Relaxed structures from a DFT study of the intrinsic stacking fault on (111) in a random diamond-cubic Ge0.917Sn0.083 alloy

They can include metastable forms and reference structures, such as a clean host or a free molecule. Learned potentials proposed many of the starting structures, and made any amorphous part.

The alloy (Ge132Sn12), relaxed in r2SCAN:
144
Lattice="12.2056 -7.0469 0 0 14.0938 0 2.0343 1.1745 19.9678" pbc="T T T"
Ge 8.119 -2.316 0.248
Ge 2.072 1.172 0.367
Ge 6.069 1.196 0.439
Ge 4.063 4.705 0.403
Ge 8.076 4.669 0.368
Ge 12.228 4.651 0.353
Ge 6.093 8.212 0.392
Sn 10.141 8.195 0.407
Ge 4.117 11.75 0.38
Ge 12.217 -2.45 0.468
Ge 10.04 1.259 0.467
Ge 2.176 8.297 0.492
Ge 2.036 1.287 2.831
Ge 12.127 4.627 2.806
Ge 8.083 4.674 2.846
Ge 4.149 11.689 2.849
Sn 8.15 -2.362 2.861
Ge 12.236 -2.355 2.937
Ge 6.065 1.212 2.917
Ge 10.137 1.219 2.931
Ge 4.082 4.72 2.88
Ge 6.106 8.171 2.882
Ge 2.091 8.258 2.939
Ge 10.179 8.182 2.999
Ge 10.134 5.801 3.585
Ge 12.212 -4.697 3.74
Ge 10.258 -1.108 3.725
Ge 12.206 2.34 3.707
Ge 4.048 2.404 3.72
Ge 2.076 5.892 3.692
Ge 6.096 5.857 3.717
Sn 2.021 12.922 3.728
Ge 6.029 -1.116 3.755
Ge 8.099 2.362 3.77
Ge 8.118 9.276 3.773
Ge 4.132 9.39 3.761
Ge 12.248 -4.783 6.203
Ge 6.052 -1.164 6.241
Ge 10.084 -1.113 6.191
Ge 12.24 2.32 6.217
Ge 4.041 2.358 6.225
Sn 10.162 5.818 6.193
Ge 2.145 5.932 6.174
Ge 6.088 5.88 6.224
Ge 8.101 9.419 6.239
Ge 8.077 2.344 6.27
Ge 4.116 9.424 6.254
Ge 2.085 12.896 6.362
Ge 8.088 -2.32 7.02
Ge 10.156 1.199 7.03
Ge 4.087 4.707 7.044
Ge 2.097 8.231 7.039
Ge 10.163 8.306 6.986
Sn 12.228 -2.327 7.097
Ge 2.047 1.155 7.117
Ge 6.05 1.157 7.061
Ge 12.299 4.631 7.104
Ge 8.024 4.656 7.106
Ge 6.109 8.217 7.102
Ge 4.1 11.732 7.131
Ge 8.112 -2.332 9.519
Ge 5.994 1.111 9.546
Ge 10.265 1.098 9.506
Ge 4.081 4.71 9.539
Ge 2.078 8.204 9.542
Ge 2.052 1.193 9.612
Ge 12.216 4.657 9.56
Ge 8.103 4.772 9.571
Ge 6.063 8.24 9.603
Sn 10.186 8.254 9.605
Ge 4.063 11.725 9.621
Ge 12.252 -2.335 9.729
Ge 12.252 2.316 10.283
Ge 6.097 -1.199 10.393
Ge 10.154 -1.216 10.393
Sn 8.134 2.312 10.431
Ge 4.064 2.381 10.392
Ge 10.181 5.774 10.439
Ge 2.088 5.889 10.428
Ge 6.086 5.899 10.408
Ge 4.046 9.393 10.427
Ge 2.013 12.919 10.384
Ge 12.317 -4.649 10.514
Ge 8.028 9.465 10.451
Ge 1.952 12.913 12.837
Ge 6.219 -1.233 12.861
Ge 10.128 -1.227 12.857
Sn 12.186 2.346 12.887
Ge 4.078 2.473 12.859
Ge 2.084 5.854 12.898
Ge 6.112 5.882 12.876
Ge 10.127 5.872 12.918
Ge 4.1 9.405 12.909
Ge 8.13 9.394 12.92
Ge 12.23 -4.706 12.963
Ge 8.09 2.34 13.046
Ge 12.182 -0.149 13.581
Ge 10.166 -3.55 13.728
Sn 4.094 0.015 13.72
Ge 4.106 7.046 13.712
Ge 12.169 7.028 13.742
Ge 8.112 7.057 13.705
Ge 2.117 10.644 13.731
Ge 6.13 10.554 13.737
Ge 8.164 -0.021 13.783
Ge 2.049 3.533 13.752
Ge 6.078 3.568 13.765
Ge 10.064 3.578 13.811
Ge 10.15 -3.575 16.217
Sn 12.079 -0.07 16.158
Ge 2.075 3.492 16.229
Ge 6.092 3.52 16.242
Ge 4.228 6.987 16.164
Ge 8.138 7.038 16.188
Ge 12.2 7.055 16.229
Ge 6.1 10.571 16.21
Ge 2.071 10.768 16.18
Ge 4.096 0.016 16.333
Ge 8.081 -0.017 16.257
Ge 10.128 3.575 16.258
Ge 8.133 -2.374 17.032
Ge 12.184 4.727 17.05
Ge 6.158 8.231 17.046
Ge 10.142 8.184 17.012
Sn 2.14 8.297 16.956
Ge 12.211 -2.495 17.055
Ge 2.052 1.152 17.057
Ge 6.101 1.193 17.091
Ge 10.026 1.256 17.081
Ge 4.084 4.69 17.065
Ge 8.098 4.721 17.058
Ge 4.119 11.782 17.091
Ge 8.14 -2.374 19.491
Ge 12.207 -2.286 19.492
Ge 2.124 1.119 19.517
Ge 10.104 1.232 19.543
Ge 4.081 4.687 19.539
Ge 8.095 4.684 19.531
Ge 12.178 4.729 19.525
Ge 10.058 8.148 19.481
Ge 6.122 8.223 19.539
Ge 6.135 1.18 19.565
Ge 4.126 11.75 19.559
Sn 2.05 8.264 19.695

The alloy (Ge132Sn12), relaxed in r2SCAN:
144
Lattice="12.2056 -7.0469 0 0 14.0938 0 -2.0343 1.1745 19.968" pbc="T T T"
Ge 8.123 -2.316 0.273
Ge 4.107 -2.343 0.369
Ge 2.063 1.176 0.387
Ge 6.063 1.201 0.434
Ge 4.049 4.703 0.403
Ge 8.084 4.671 0.37
Ge 6.09 8.213 0.39
Sn 10.15 8.189 0.403
Ge 0.014 11.699 0.352
Ge 10.044 1.258 0.459
Ge 0.012 4.593 0.453
Ge 2.165 8.29 0.49
Ge 8.099 4.673 2.848
Ge -0.088 11.678 2.806
Ge 4.137 11.688 2.832
Sn 8.168 -2.36 2.894
Ge 6.061 1.219 2.909
Ge 10.15 1.22 2.922
Ge 2.024 1.296 2.862
Ge 0.035 4.689 2.917
Ge 4.064 4.714 2.879
Ge 2.08 8.249 2.937
Ge 6.109 8.167 2.876
Ge 10.202 8.175 2.993
Ge 10.141 5.809 3.626
Ge 6.017 -1.113 3.722
Ge 10.296 -1.097 3.731
Ge 4.046 2.403 3.739
Ge 6.09 5.839 3.679
Ge 2.06 5.887 3.714
Ge 0.002 9.397 3.711
Ge 4.119 9.386 3.734
Sn 2.009 12.918 3.723
Ge -0.008 2.373 3.781
Ge 8.111 2.354 3.751
Ge 8.144 9.254 3.754
Ge 5.976 -1.119 6.191
Ge 10.299 -1.099 6.204
Ge 8.107 2.321 6.243
Ge 6.052 5.837 6.167
Ge 2.061 5.89 6.215
Ge 8.122 9.296 6.211
Ge 0.047 9.395 6.223
Ge 4.083 9.406 6.219
Ge 0.011 2.386 6.267
Ge 4.028 2.368 6.251
Sn 10.183 5.827 6.251
Ge 2.037 12.907 6.354
Ge 6.058 1.174 7.035
Ge 4.051 4.715 7.042
Ge 6.087 8.169 6.975
Ge 10.183 -5.788 7.118
Sn 8.134 -2.322 7.064
Ge 2.009 1.172 7.102
Ge 10.213 1.214 7.057
Ge 8.003 4.645 7.075
Ge 0.06 4.736 7.06
Ge 2.061 8.218 7.058
Ge 4.062 11.732 7.086
Ge 0.097 11.665 7.169
Ge 6.187 1.091 9.51
Ge 0.025 4.718 9.548
Ge 8.105 4.671 9.54
Ge 4.06 4.787 9.529
Ge 10.189 -5.841 9.607
Ge 4.058 -2.344 9.564
Ge 1.936 1.12 9.578
Ge 10.211 1.168 9.554
Ge 1.999 8.249 9.573
Sn 6.112 8.23 9.601
Ge -0.006 11.712 9.643
Ge 8.18 -2.333 9.706
Ge 8.172 2.327 10.271
Ge 6.094 -1.216 10.409
Ge 10.223 -1.156 10.419
Sn 4.074 2.334 10.431
Ge -0.003 2.388 10.4
Ge 2.039 5.907 10.387
Ge 10.135 5.873 10.354
Ge -0.016 9.385 10.437
Ge 2.032 12.893 10.405
Ge 8.24 -4.647 10.499
Ge 6.104 5.774 10.475
Ge 3.963 9.451 10.459
Ge 10.084 5.866 12.815
Ge 2.154 -1.233 12.869
Ge 6.068 -1.225 12.868
Ge 10.221 -1.193 12.891
Sn 8.116 2.352 12.879
Ge 0.01 2.475 12.865
Ge 2.058 5.883 12.862
Ge 6.057 5.87 12.944
Ge 0.04 9.398 12.915
Ge 4.065 9.386 12.927
Ge 8.158 -4.705 12.953
Ge 4.028 2.349 13.046
Ge 8.12 -0.142 13.582
Ge 10.183 -3.513 13.747
Sn 0.024 0.013 13.712
Ge 10.258 3.598 13.718
Ge 0.046 7.037 13.703
Ge 8.106 7.03 13.74
Ge 4.046 7.056 13.721
Ge 6.1 10.543 13.73
Ge 2.069 10.552 13.743
Ge 4.101 -0.016 13.784
Ge 2.015 3.573 13.761
Ge 6.001 3.576 13.827
Ge 10.209 -3.556 16.225
Sn 8.012 -0.068 16.159
Ge 2.026 3.523 16.24
Ge 10.21 3.722 16.167
Ge 0.165 6.981 16.157
Ge 4.07 7.038 16.2
Ge 8.136 7.057 16.227
Ge 6.083 10.518 16.218
Ge 2.034 10.571 16.217
Ge 0.028 0.014 16.326
Ge 4.013 -0.013 16.26
Ge 6.06 3.573 16.27
Sn 10.281 1.25 16.941
Ge 8.118 4.727 17.045
Ge 6.076 8.185 17.015
Ge 4.067 11.724 17.037
Ge 8.139 -2.495 17.056
Ge 2.027 1.196 17.09
Ge 5.958 1.253 17.091
Ge 0.013 4.686 17.059
Ge 4.029 4.723 17.067
Ge 2.087 8.23 17.051
Ge 10.192 8.199 17.053
Ge 0.046 11.78 17.09
Ge 8.132 -2.288 19.494
Ge 0.007 4.681 19.531
Ge 4.023 4.691 19.54
Ge 8.109 4.727 19.517
Ge 5.989 8.148 19.483
Ge 2.046 8.221 19.542
Ge 4.071 11.724 19.497
Ge -1.942 15.21 19.513
Ge 2.055 1.185 19.567
Ge 6.032 1.229 19.553
Ge 0.047 11.745 19.558
Sn 10.183 1.211 19.678

The alloy (Ge132Sn12), relaxed in r2SCAN:
144
Lattice="12.2056 -7.0469 0 0 14.0938 0 0 -2.349 19.9672" pbc="T T T"
Ge 8.122 -2.314 0.264
Ge 0.022 11.692 0.345
Sn 10.146 -5.898 0.426
Ge 4.117 -2.345 0.389
Ge 2.069 1.174 0.374
Ge 6.062 1.189 0.43
Ge 4.051 4.702 0.401
Ge 8.077 4.67 0.366
Ge 6.09 8.213 0.388
Ge 10.047 1.248 0.461
Ge 0.01 4.597 0.454
Ge 2.17 8.287 0.497
Ge 2.035 1.296 2.843
Ge 12.129 4.623 2.792
Ge 8.085 4.677 2.84
Ge 4.149 -2.404 2.862
Sn 8.16 -2.354 2.882
Ge 6.06 1.204 2.902
Ge 10.15 1.206 2.925
Ge 0.03 4.696 2.919
Ge 4.064 4.72 2.876
Ge 2.082 8.248 2.945
Ge 6.099 8.172 2.874
Ge 10.19 -5.905 3.025
Ge 10.145 5.798 3.58
Sn 2.011 -1.17 3.72
Ge 8.104 2.347 3.717
Ge 4.057 2.407 3.72
Ge 2.059 5.885 3.719
Ge 6.081 5.854 3.693
Ge 0 9.391 3.713
Ge 8.112 -4.82 3.766
Ge 6.03 -1.113 3.774
Ge 10.28 -1.113 3.755
Ge 0.016 2.379 3.761
Ge 4.119 9.382 3.758
Ge 8.003 -4.642 6.22
Ge 10.198 -1.163 6.24
Ge 8.09 2.3 6.191
Ge 0.135 2.432 6.228
Ge 4.078 2.369 6.225
Sn 10.182 5.729 6.185
Ge 2.058 5.892 6.22
Ge 6.046 5.869 6.189
Ge 0.032 9.362 6.228
Ge 4.058 9.399 6.249
Ge 6.058 -1.147 6.268
Ge 2.058 -1.175 6.351
Ge 8.112 -2.314 7.007
Ge 10.159 1.2 7.027
Ge 7.993 4.603 6.999
Sn 10.178 -5.769 7.13
Ge 4.074 -2.369 7.102
Ge 2.084 1.194 7.095
Ge 6.083 1.185 7.053
Ge 0.056 4.743 7.066
Ge 4.048 4.705 7.071
Ge 2.048 8.205 7.066
Ge 6.057 8.202 7.068
Ge 0.113 11.648 7.158
Ge 8.232 -2.426 9.488
Ge 10.168 1.166 9.511
Ge 6.093 1.264 9.537
Ge 3.982 -2.418 9.577
Ge 2.059 1.195 9.575
Ge 0.046 4.692 9.559
Ge 4.027 4.727 9.582
Sn 8.123 4.709 9.612
Ge 2.019 8.206 9.577
Ge 6.077 8.224 9.552
Ge 0.033 11.735 9.634
Ge 10.219 -5.848 9.75
Ge 10.212 -1.183 10.251
Ge 8.118 -4.735 10.403
Sn 6.116 -1.194 10.425
Ge 2.039 -1.147 10.402
Ge 12.181 2.332 10.384
Ge 0.058 2.374 10.445
Ge 4.074 2.385 10.399
Ge 2.016 5.883 10.418
Ge 4.055 9.361 10.395
Ge 8.15 2.247 10.462
Ge 5.985 5.935 10.471
Ge 10.277 5.911 10.483
Ge 12.122 2.332 12.837
Ge 8.092 -4.743 12.862
Sn 10.15 -1.162 12.864
Ge 2.047 -1.049 12.866
Ge 0.051 2.337 12.907
Ge 8.097 2.344 12.935
Ge 4.094 2.364 12.869
Ge 2.073 5.889 12.904
Ge 6.094 5.868 12.934
Ge 10.193 5.861 12.942
Ge 4.178 9.334 12.863
Ge 6.062 -1.174 13.041
Ge 10.148 -3.656 13.573
Ge 0.01 0.011 13.744
Ge 2.082 3.527 13.701
Ge 6.086 3.535 13.719
Ge 10.14 3.506 13.742
Ge 4.098 7.034 13.748
Ge 8.135 7.023 13.724
Ge 0.085 7.117 13.732
Sn 2.056 10.586 13.721
Ge 6.125 -3.537 13.777
Ge 4.05 0.051 13.762
Ge 8.034 0.055 13.824
Sn 10.044 -3.588 16.151
Ge 0.036 -0.033 16.223
Ge 4.06 -0.002 16.24
Ge 2.202 3.464 16.153
Ge 6.108 3.515 16.2
Ge 10.169 3.533 16.23
Ge 4.067 7.049 16.219
Ge 8.117 6.996 16.214
Ge 0.038 7.242 16.18
Ge 6.044 -3.537 16.253
Ge 8.095 0.051 16.267
Ge 2.058 10.585 16.334
Sn 0.11 4.768 16.941
Ge 4.124 4.706 17.049
Ge 8.113 4.663 17.017
Ge 6.101 8.199 17.034
Ge 10.174 -6.017 17.053
Ge 4.061 -2.332 17.089
Ge 7.991 -2.271 17.083
Ge 2.047 1.165 17.054
Ge 6.063 1.196 17.065
Ge 10.151 1.2 17.05
Ge 2.084 8.255 17.096
Ge 0.016 11.723 17.061
Ge 10.168 -5.813 19.492
Ge 8.068 -2.297 19.544
Ge 2.041 1.158 19.528
Ge 6.056 1.159 19.537
Ge 10.142 1.198 19.524
Ge 8.027 4.626 19.486
Ge 4.083 4.695 19.54
Ge 6.107 8.199 19.495
Ge 0.087 11.687 19.522
Ge 4.092 -2.349 19.562
Ge 2.093 8.218 19.563
Sn 0.019 4.734 19.676

The alloy (Ge132Sn12), relaxed in r2SCAN:
144
Lattice="12.2056 -7.0469 0 0 14.0938 0 -2.0343 1.1745 19.9671" pbc="T T T"
Ge 8.124 -2.31 0.261
Ge 0.02 11.696 0.347
Ge 4.115 -2.345 0.396
Ge 2.072 1.171 0.369
Ge 4.045 4.701 0.407
Ge 8.082 4.673 0.384
Ge 6.082 8.212 0.379
Sn 10.143 8.196 0.426
Ge 6.068 1.195 0.453
Ge 10.042 1.262 0.453
Ge 0.006 4.59 0.48
Ge 2.169 8.29 0.505
Ge 2.036 1.288 2.835
Ge -0.083 11.675 2.8
Sn 8.164 -2.346 2.875
Ge 6.069 1.213 2.93
Ge 10.143 1.225 2.912
Ge 4.055 4.714 2.884
Ge 8.089 4.68 2.864
Ge 6.086 8.171 2.862
Ge 4.145 11.688 2.866
Ge 0.024 4.685 2.95
Ge 2.079 8.249 2.953
Ge 10.178 8.187 3.023
Ge 10.146 5.808 3.614
Ge 10.275 -1.084 3.737
Ge 4.052 2.399 3.733
Ge 2.053 5.885 3.723
Ge 6.073 5.854 3.681
Ge 8.097 9.28 3.74
Ge -0.003 9.389 3.705
Sn 2.01 12.922 3.72
Ge 6.037 -1.119 3.757
Ge 0.014 2.347 3.765
Ge 8.116 2.359 3.761
Ge 4.116 9.383 3.764
Ge 6.094 -1.178 6.221
Ge 10.194 -1.045 6.191
Ge 0.144 2.303 6.214
Ge 8.116 2.344 6.233
Ge 4.081 2.355 6.222
Ge 2.031 5.884 6.202
Ge 6.029 5.862 6.15
Sn 10.195 5.852 6.215
Ge 0.03 9.388 6.194
Ge 4.061 9.397 6.239
Ge 7.991 9.364 6.173
Ge 2.083 -1.197 6.336
Sn 10.166 -3.534 7.032
Ge 8.115 0.004 7.027
Ge 2.075 3.558 7.033
Ge 6.101 3.55 7.006
Ge 4.046 7.047 7.039
Ge 7.995 7.064 6.957
Ge 0.126 0.031 7.148
Ge 4.101 0.002 7.054
Ge 10.193 3.392 7.079
Ge 0.031 7.075 7.054
Ge 2.036 10.546 7.077
Ge 6.055 10.581 7.064
Ge 4.079 -0.107 9.517
Ge 8.134 -0.008 9.531
Ge 10.241 3.472 9.547
Ge 1.937 3.587 9.511
Ge 6.166 3.574 9.483
Ge 4.041 7.031 9.547
Ge 0.066 0.014 9.632
Ge 0.002 7.066 9.557
Sn 8.123 7.076 9.568
Ge 2.038 10.52 9.571
Ge 6.095 10.573 9.562
Ge 10.156 -3.481 9.662
Ge 8.163 2.37 10.26
Ge 6.098 -1.198 10.363
Ge 10.189 -1.135 10.398
Sn 4.056 2.339 10.416
Ge -0.02 2.388 10.419
Ge 6.008 5.833 10.449
Ge 10.269 5.807 10.372
Ge 2.008 5.892 10.373
Ge 0.026 9.37 10.421
Ge 4.081 9.373 10.402
Ge 2.082 12.859 10.384
Ge 8.125 -4.572 10.478
Ge 6.077 -1.234 12.85
Ge 10.11 5.854 12.839
Ge 2.166 -1.244 12.867
Ge 10.196 -1.182 12.89
Sn 8.111 2.365 12.883
Ge 0.015 2.475 12.893
Ge 2.047 5.88 12.868
Ge 6.032 5.881 12.938
Ge 0.046 9.403 12.917
Ge 4.091 9.365 12.907
Ge 8.128 -4.687 12.951
Ge 4.019 2.349 13.047
Ge 8.106 -0.131 13.597
Ge 10.171 -3.509 13.74
Sn 0.04 0.01 13.738
Ge 10.262 3.591 13.743
Ge 0.032 7.038 13.7
Ge 8.101 7.032 13.717
Ge 4.033 7.054 13.743
Ge 2.089 10.54 13.729
Ge 4.11 -0.02 13.772
Ge 2.014 3.576 13.784
Ge 5.989 3.585 13.82
Ge 6.089 10.548 13.756
Ge 10.203 -3.557 16.22
Sn 8.009 -0.065 16.172
Ge 10.212 3.713 16.19
Ge 0.159 6.979 16.154
Ge 4.065 7.037 16.217
Ge 8.136 7.058 16.212
Ge 6.077 10.522 16.237
Ge 2.045 10.564 16.208
Ge 0.034 0.012 16.348
Ge 4.019 -0.015 16.251
Ge 2.028 3.523 16.259
Ge 6.057 3.58 16.265
Sn 10.283 1.241 16.962
Ge 8.117 4.73 17.042
Ge 6.079 8.182 17.02
Ge 4.066 11.726 17.044
Ge 8.141 -2.496 17.062
Ge 2.039 1.19 17.097
Ge 5.956 1.259 17.087
Ge 0.007 4.686 17.06
Ge 4.031 4.721 17.083
Ge 2.081 8.226 17.052
Ge 10.188 8.198 17.055
Ge 0.059 11.772 17.094
Ge 8.136 -2.289 19.499
Ge 6.032 1.233 19.546
Ge 0.002 4.681 19.534
Ge 8.107 4.732 19.516
Ge 5.992 8.148 19.49
Ge 2.04 8.217 19.541
Ge 4.07 11.727 19.501
Ge -1.948 15.212 19.518
Ge 2.069 1.176 19.572
Ge 4.026 4.686 19.556
Ge 0.06 11.742 19.564
Sn 10.188 1.206 19.699

The alloy (Ge132Sn12), relaxed in r2SCAN:
144
Lattice="12.2056 -7.0469 0 0 14.0938 0 0 -2.349 19.9666" pbc="T T T"
Ge 8.123 -2.311 0.262
Sn 10.148 -5.898 0.428
Ge 4.119 -2.348 0.396
Ge 2.072 1.172 0.372
Ge 4.047 4.7 0.399
Ge 8.079 4.674 0.375
Ge 6.081 8.208 0.387
Ge 0.02 11.695 0.35
Ge 6.069 1.192 0.452
Ge 10.042 1.262 0.46
Ge 0.006 4.587 0.472
Ge 2.167 8.287 0.512
Ge 2.041 1.286 2.836
Ge 12.125 4.626 2.799
Ge 4.149 -2.41 2.867
Sn 8.159 -2.348 2.88
Ge 6.07 1.211 2.928
Ge 10.143 1.225 2.921
Ge 0.026 4.681 2.942
Ge 4.059 4.712 2.873
Ge 8.087 4.684 2.851
Ge 6.086 8.162 2.872
Ge 10.188 -5.91 3.027
Ge 2.075 8.242 2.961
Ge 10.145 5.803 3.605
Ge 8.102 -4.821 3.737
Sn 2.013 -1.174 3.718
Ge 10.277 -1.09 3.735
Ge 12.199 2.348 3.717
Ge 4.056 2.404 3.724
Ge 8.113 2.371 3.749
Ge 6.072 5.843 3.694
Ge 2.057 5.874 3.719
Ge 6.033 -1.115 3.771
Ge 0.024 2.349 3.769
Ge 4.112 9.377 3.765
Ge 7.995 -4.739 6.167
Ge 6.085 -1.162 6.24
Ge 10.199 -1.047 6.187
Ge 0.155 2.307 6.22
Ge 4.082 2.365 6.209
Ge 8.107 2.366 6.216
Ge 6.028 5.842 6.172
Sn 10.187 5.841 6.203
Ge 2.041 5.868 6.197
Ge 0.023 9.402 6.212
Ge 4.052 9.393 6.237
Ge 2.081 -1.191 6.334
Ge 6.054 -3.518 7.031
Sn 10.17 -3.544 7.028
Ge 8.124 0.038 6.99
Ge 4.045 7.038 7.04
Ge 0.05 7.075 7.022
Ge 7.997 7.051 6.957
Ge 0.11 0.027 7.125
Ge 4.081 0.035 7.058
Ge 10.169 3.393 7.105
Ge 6.093 3.529 7.053
Ge 2.091 3.55 7.069
Ge 2.039 10.558 7.093
Ge 6.086 -3.603 9.507
Ge 3.982 0.077 9.524
Ge 8.229 0.079 9.471
Ge 4.031 7.002 9.547
Ge 0.051 7.061 9.508
Ge 0.024 0.014 9.597
Ge 2.028 3.544 9.571
Ge 6.084 3.494 9.557
Ge 10.204 3.484 9.584
Sn 8.123 7.011 9.569
Ge 2.052 10.563 9.595
Ge 10.179 -3.496 9.659
Ge 10.221 -1.108 10.27
Ge 8.12 -4.622 10.429
Ge 2.04 -1.152 10.385
Sn 6.108 -1.149 10.409
Ge 0.017 2.352 10.425
Ge 4.046 2.364 10.388
Ge 8.15 2.373 10.403
Ge 10.282 5.802 10.423
Ge 2.016 5.874 10.397
Ge 4.088 9.338 10.374
Ge 0.016 9.372 10.376
Ge 5.988 5.792 10.452
Ge 12.133 2.336 12.847
Ge 8.098 -4.74 12.891
Ge 2.051 -1.058 12.868
Sn 10.154 -1.142 12.89
Ge 0.034 2.322 12.908
Ge 4.084 2.355 12.878
Ge 8.09 2.372 12.913
Ge 6.093 5.83 12.935
Ge 10.192 5.848 12.914
Ge 2.07 5.887 12.903
Ge 4.195 9.327 12.863
Ge 6.059 -1.172 13.041
Ge 10.15 -3.648 13.597
Ge 0.005 -0.004 13.739
Ge 2.069 3.519 13.699
Ge 6.076 3.518 13.747
Ge 10.139 3.505 13.743
Ge 4.105 7.022 13.74
Ge 8.133 7.008 13.714
Sn 2.071 10.579 13.734
Ge 6.13 -3.535 13.789
Ge 4.047 0.045 13.774
Ge 8.026 0.075 13.81
Ge 0.095 7.122 13.752
Sn 10.049 -3.581 16.171
Ge 0.03 -0.039 16.219
Ge 2.192 3.463 16.153
Ge 6.104 3.509 16.22
Ge 10.168 3.535 16.23
Ge 4.071 7.046 16.215
Ge 8.119 6.991 16.208
Ge 0.044 7.244 16.197
Ge 6.044 -3.534 16.262
Ge 4.058 -0.003 16.252
Ge 8.09 0.064 16.258
Ge 2.066 10.585 16.346
Ge 10.15 1.207 17.048
Ge 4.117 4.706 17.05
Ge 8.112 4.664 17.023
Sn 0.113 4.773 16.967
Ge 6.105 8.2 17.032
Ge 10.172 -6.016 17.051
Ge 4.066 -2.329 17.103
Ge 7.989 -2.258 17.082
Ge 2.04 1.165 17.052
Ge 6.061 1.195 17.081
Ge 2.091 8.256 17.105
Ge 0.017 11.722 17.061
Ge 10.167 -5.813 19.492
Ge 8.067 -2.288 19.544
Ge 2.036 1.158 19.527
Ge 10.141 1.208 19.52
Ge 8.026 4.63 19.492
Ge 4.074 4.696 19.539
Ge 6.108 8.199 19.495
Ge 0.089 11.689 19.522
Ge 4.1 -2.346 19.576
Ge 6.058 1.16 19.551
Ge 2.093 8.219 19.573
Sn 0.014 4.732 19.702

The alloy (Ge132Sn12), relaxed in r2SCAN:
144
Lattice="12.2056 -7.0469 0 0 14.0938 0 2.0343 1.1745 19.9671" pbc="T T T"
Ge 8.122 -2.309 0.263
Ge 2.073 1.173 0.366
Ge 6.069 1.195 0.449
Ge 12.226 4.65 0.357
Ge 4.048 4.701 0.404
Ge 8.079 4.672 0.38
Ge 6.083 8.21 0.378
Sn 10.144 8.198 0.424
Ge 4.117 11.748 0.394
Ge 12.215 -2.456 0.476
Ge 10.04 1.264 0.462
Ge 2.172 8.288 0.507
Ge 2.039 1.291 2.827
Ge 12.131 4.629 2.81
Ge 12.236 -2.361 2.945
Sn 8.157 -2.345 2.879
Ge 6.071 1.213 2.927
Ge 10.142 1.227 2.922
Ge 4.061 4.712 2.882
Ge 8.088 4.68 2.861
Ge 6.093 8.167 2.861
Ge 4.146 11.687 2.863
Ge 2.085 8.245 2.958
Ge 10.183 8.194 3.021
Ge 10.145 5.813 3.596
Ge 10.276 -1.09 3.727
Ge 12.205 2.341 3.714
Ge 4.051 2.396 3.725
Ge 2.058 5.879 3.727
Ge 6.074 5.852 3.691
Ge 8.098 9.28 3.745
Sn 2.019 12.932 3.724
Ge 12.226 -4.696 3.762
Ge 6.028 -1.116 3.763
Ge 8.111 2.363 3.768
Ge 4.124 9.38 3.758
Ge 12.355 -4.741 6.211
Ge 6.081 -1.173 6.23
Ge 10.194 -1.057 6.176
Ge 4.075 2.349 6.211
Ge 8.102 2.348 6.244
Ge 12.234 2.341 6.205
Ge 2.036 5.871 6.209
Ge 6.026 5.859 6.166
Sn 10.187 5.858 6.189
Ge 4.069 9.398 6.228
Ge 7.991 9.362 6.18
Ge 2.095 12.918 6.343
Sn 10.172 -3.544 7.035
Ge 8.117 -0.005 7
Ge 12.235 0.011 7.04
Ge 6.074 3.541 7.02
Ge 4.041 7.052 7.044
Ge 7.998 7.06 6.963
Ge 2.052 10.562 7.049
Ge 4.106 0.025 7.106
Ge 10.18 3.408 7.064
Ge 2.085 3.543 7.059
Ge 12.319 7.078 7.126
Ge 6.055 10.584 7.068
Ge 8.141 -0.119 9.483
Ge 12.208 -0.016 9.535
Ge 10.293 3.532 9.521
Ge 5.98 3.556 9.502
Ge 2.085 10.568 9.528
Ge 4.093 0.018 9.601
Ge 2.009 3.528 9.554
Sn 8.125 7.041 9.577
Ge 4.025 7.056 9.554
Ge 12.265 7.077 9.601
Ge 6.089 10.575 9.568
Ge 10.191 -3.529 9.668
Ge 12.275 2.337 10.277
Ge 12.222 -4.694 10.445
Ge 6.116 -1.197 10.377
Ge 10.177 -1.186 10.375
Sn 8.131 2.342 10.408
Ge 4.024 2.37 10.384
Ge 5.973 5.825 10.425
Ge 10.305 5.829 10.422
Ge 2.023 5.864 10.377
Ge 4.08 9.391 10.4
Ge 2.063 12.913 10.365
Ge 8.129 9.505 10.478
Ge 1.967 12.91 12.839
Ge 12.218 -4.706 12.934
Ge 6.23 -1.234 12.863
Ge 10.143 -1.218 12.858
Sn 12.194 2.359 12.893
Ge 4.072 2.473 12.868
Ge 2.055 5.845 12.875
Ge 6.091 5.864 12.898
Ge 10.151 5.885 12.918
Ge 4.11 9.407 12.906
Ge 8.084 2.35 13.042
Ge 8.146 9.39 12.953
Ge 12.184 -0.136 13.601
Ge 10.175 -3.543 13.746
Sn 4.105 0.015 13.734
Ge 2.034 3.53 13.741
Ge 4.084 7.041 13.702
Ge 8.113 7.045 13.707
Ge 12.184 7.036 13.748
Ge 2.13 10.645 13.742
Ge 6.139 10.554 13.745
Ge 8.174 -0.014 13.778
Ge 6.071 3.561 13.786
Ge 10.064 3.587 13.805
Ge 10.155 -3.571 16.23
Sn 12.081 -0.066 16.174
Ge 2.063 3.489 16.223
Ge 4.213 6.985 16.155
Ge 8.137 7.031 16.192
Ge 12.206 7.062 16.232
Ge 6.101 10.571 16.218
Ge 2.075 10.768 16.19
Ge 4.098 0.014 16.346
Ge 8.083 -0.015 16.254
Ge 6.089 3.515 16.259
Ge 10.125 3.581 16.256
Ge 8.134 -2.371 17.038
Ge 12.182 4.73 17.047
Ge 6.148 8.223 17.038
Ge 10.142 8.183 17.016
Sn 2.138 8.298 16.971
Ge 12.209 -2.494 17.068
Ge 2.05 1.153 17.064
Ge 6.102 1.187 17.102
Ge 10.023 1.26 17.082
Ge 4.072 4.688 17.056
Ge 8.094 4.719 17.072
Ge 4.119 11.778 17.104
Ge 8.139 -2.369 19.497
Ge 12.203 -2.286 19.502
Ge 2.121 1.118 19.525
Ge 10.1 1.234 19.544
Ge 4.07 4.683 19.53
Ge 8.091 4.685 19.547
Ge 12.175 4.732 19.522
Ge 10.058 8.148 19.487
Ge 6.109 8.215 19.532
Ge 6.135 1.175 19.574
Ge 4.125 11.743 19.572
Sn 2.047 8.258 19.707
